Relaxed surfaces of Sn2O3 (P21/c)

Miller indices refer to the conventional cell with roughly a = 11.1 Å, b = 4.9 Å, c = 5.8 Å, beta = 103.2°. A slab's termination, or an adsorbate's site, needn't be the most stable one. Unless it was free, the lattice is the bulk crystal's, which may come from another functional.

A (100) slab (12 O and 8 Sn atoms), relaxed in r2SCAN+rVV10:
20
Lattice="4.8606 0 0 0 5.801 0 0 0 22.2868" pbc="T T F"
Sn 0.005 0.311 7.201
Sn 2.426 3.212 7.201
O 1.561 1.443 7.981
O 0.87 4.343 7.981
O 3.896 0.065 9.041
O 3.395 2.965 9.041
Sn 2.444 1.314 9.842
Sn 4.847 4.214 9.842
O 0.943 2.532 10.613
O 1.487 5.432 10.613
O 3.374 1.161 11.673
O 3.917 4.062 11.673
Sn 0.013 2.38 12.445
Sn 2.417 5.28 12.445
O 0.965 0.728 13.245
O 1.465 3.628 13.245
O 3.991 2.25 14.306
O 3.3 5.151 14.306
Sn 4.856 0.481 15.086
Sn 2.435 3.382 15.086

A (100) slab (24 O and 16 Sn atoms), relaxed in r2SCAN+rVV10 with the first 24 atoms held:
40
Lattice="4.8606 0 0 0 5.801 0 0 0 33.1424" pbc="T T F"
O 0.935 2.526 10.606
O 1.495 5.426 10.606
O 3.365 1.167 11.681
O 3.926 4.068 11.681
Sn 0.01 2.376 12.466
Sn 2.42 5.277 12.466
O 0.961 0.718 13.275
O 1.469 3.618 13.275
O 4.001 2.246 14.369
O 3.29 5.146 14.369
Sn 0.01 0.465 15.147
Sn 2.42 3.365 15.147
Sn 2.44 0.724 17.996
Sn 4.851 3.625 17.996
O 0.859 1.844 18.773
O 1.571 4.744 18.773
O 3.391 0.471 19.867
O 3.9 3.372 19.867
Sn 4.85 1.713 20.677
Sn 2.441 4.614 20.677
O 0.935 0.021 21.461
O 1.495 2.922 21.461
O 3.926 1.564 22.536
O 3.365 4.464 22.536
Sn 0.006 0.312 7.204
Sn 2.424 3.213 7.204
O 1.562 1.443 7.981
O 0.868 4.343 7.981
O 3.899 0.067 9.047
O 3.392 2.967 9.047
Sn 2.442 1.312 9.844
Sn 4.849 4.213 9.844
Sn 2.419 2.777 23.298
Sn 0.012 5.678 23.298
O 1.468 1.122 24.096
O 0.962 4.022 24.096
O 3.299 2.647 25.161
O 3.992 5.547 25.161
Sn 2.436 0.877 25.939
Sn 4.855 3.777 25.939
